Relaxed surfaces of RhPt7Zr2 (Cmmm)

Miller indices refer to the conventional cell with roughly a = 4.0 Å, b = 19.9 Å, c = 4.0 Å. A slab's termination, or an adsorbate's site, needn't be the most stable one. Unless it was free, the lattice is the bulk crystal's, which may come from another functional.

A (010) slab (7 Pt, 1 Rh and 2 Zr atoms), relaxed in RPBE:
10
Lattice="4.0193 0 0 0 4.078 0 0 0 23.0842" pbc="T T F"
Pt 2.01 0 7.601
Pt 0 2.039 7.601
Zr 0 0 9.494
Pt 2.01 2.039 9.547
Rh 2.01 0 11.542
Pt 0 2.039 11.542
Pt 2.01 2.039 13.538
Zr 0 0 13.591
Pt 2.01 0 15.483
Pt 0 2.039 15.483

A (010) slab with H added as an adsorbate (1 H, 14 Pt, 2 Rh and 4 Zr atoms), relaxed in RPBE with the first 12 atoms held:
21
Lattice="4.0193 4.078 0 -4.0193 4.078 0 0 0 23.0842" pbc="T T F"
Pt 0 2.039 6.351
Pt -2.01 4.078 6.351
Pt 2.01 4.078 6.351
Pt 0 6.117 6.351
Zr 0 0 8.244
Zr 0 4.078 8.244
Pt -2.01 2.039 8.297
Pt 2.01 2.039 8.297
Pt 0 2.039 10.292
Rh -2.01 4.078 10.292
Rh 2.01 4.078 10.292
Pt 0 6.117 10.292
Pt -1.985 2.016 12.283
Pt 2.006 2.04 12.286
Zr -4.002 4.061 12.313
Zr 0.001 4.081 12.335
Pt -2.022 4.073 14.217
Pt 0.012 6.135 14.217
Pt -0.035 2.047 14.283
Pt 2.009 4.117 14.282
H 1.299 2.766 15.175

A (010) slab with H added as an adsorbate (1 H, 14 Pt, 2 Rh and 4 Zr atoms), relaxed in RPBE with the first 12 atoms held:
21
Lattice="4.0193 4.078 0 -4.0193 4.078 0 0 0 23.0842" pbc="T T F"
Pt 0 2.039 6.351
Pt -2.01 4.078 6.351
Pt 2.01 4.078 6.351
Pt 0 6.117 6.351
Zr 0 0 8.244
Zr 0 4.078 8.244
Pt -2.01 2.039 8.297
Pt 2.01 2.039 8.297
Pt 0 2.039 10.292
Rh -2.01 4.078 10.292
Rh 2.01 4.078 10.292
Pt 0 6.117 10.292
Zr 0.002 4.07 12.326
Pt -2.01 6.096 12.295
Pt 2.01 6.108 12.262
Zr -0.002 8.149 12.326
Pt -0.007 2.042 14.243
Pt 2.01 4.053 14.219
Pt 0.007 6.12 14.243
Pt -2.01 4.093 14.282
H -2.01 2.541 14.986

A (010) slab with OH added as an adsorbate (1 H, 1 O, 14 Pt, 2 Rh and 4 Zr atoms), relaxed in RPBE with the first 12 atoms held:
22
Lattice="4.0193 4.078 0 -4.0193 4.078 0 0 0 23.0842" pbc="T T F"
Pt 0 2.039 6.351
Pt -2.01 4.078 6.351
Pt 2.01 4.078 6.351
Pt 0 6.117 6.351
Zr 0 0 8.244
Zr 0 4.078 8.244
Pt -2.01 2.039 8.297
Pt 2.01 2.039 8.297
Pt 0 2.039 10.292
Rh -2.01 4.078 10.292
Rh 2.01 4.078 10.292
Pt 0 6.117 10.292
Zr -3.983 4.106 12.309
Zr 0.001 4.075 12.328
Pt -1.981 6.138 12.282
Pt 1.96 6.06 12.289
Pt 0.024 2.083 14.204
Pt -1.966 4.103 14.21
Pt 2.061 4.165 14.285
Pt 0.094 6.167 14.286
O -1.165 6.969 15.858
H 2.169 2.212 16.022

A (010) slab with OH added as an adsorbate (1 H, 1 O, 14 Pt, 2 Rh and 4 Zr atoms), relaxed in RPBE with the first 12 atoms held:
22
Lattice="4.0193 4.078 0 -4.0193 4.078 0 0 0 23.0842" pbc="T T F"
Pt 0 2.039 6.351
Pt -2.01 4.078 6.351
Pt 2.01 4.078 6.351
Pt 0 6.117 6.351
Zr 0 0 8.244
Zr 0 4.078 8.244
Pt -2.01 2.039 8.297
Pt 2.01 2.039 8.297
Pt 0 2.039 10.292
Rh -2.01 4.078 10.292
Rh 2.01 4.078 10.292
Pt 0 6.117 10.292
Zr -0.018 4.07 12.339
Zr 4.001 4.086 12.339
Pt -1.946 6.117 12.272
Pt 1.988 6.117 12.28
Pt -0.028 2.039 14.215
Pt -2.063 4.083 14.216
Pt 1.957 4.073 14.216
Pt -0.1 6.117 14.311
O 0.672 6.117 16.182
H 1.648 6.117 16.182
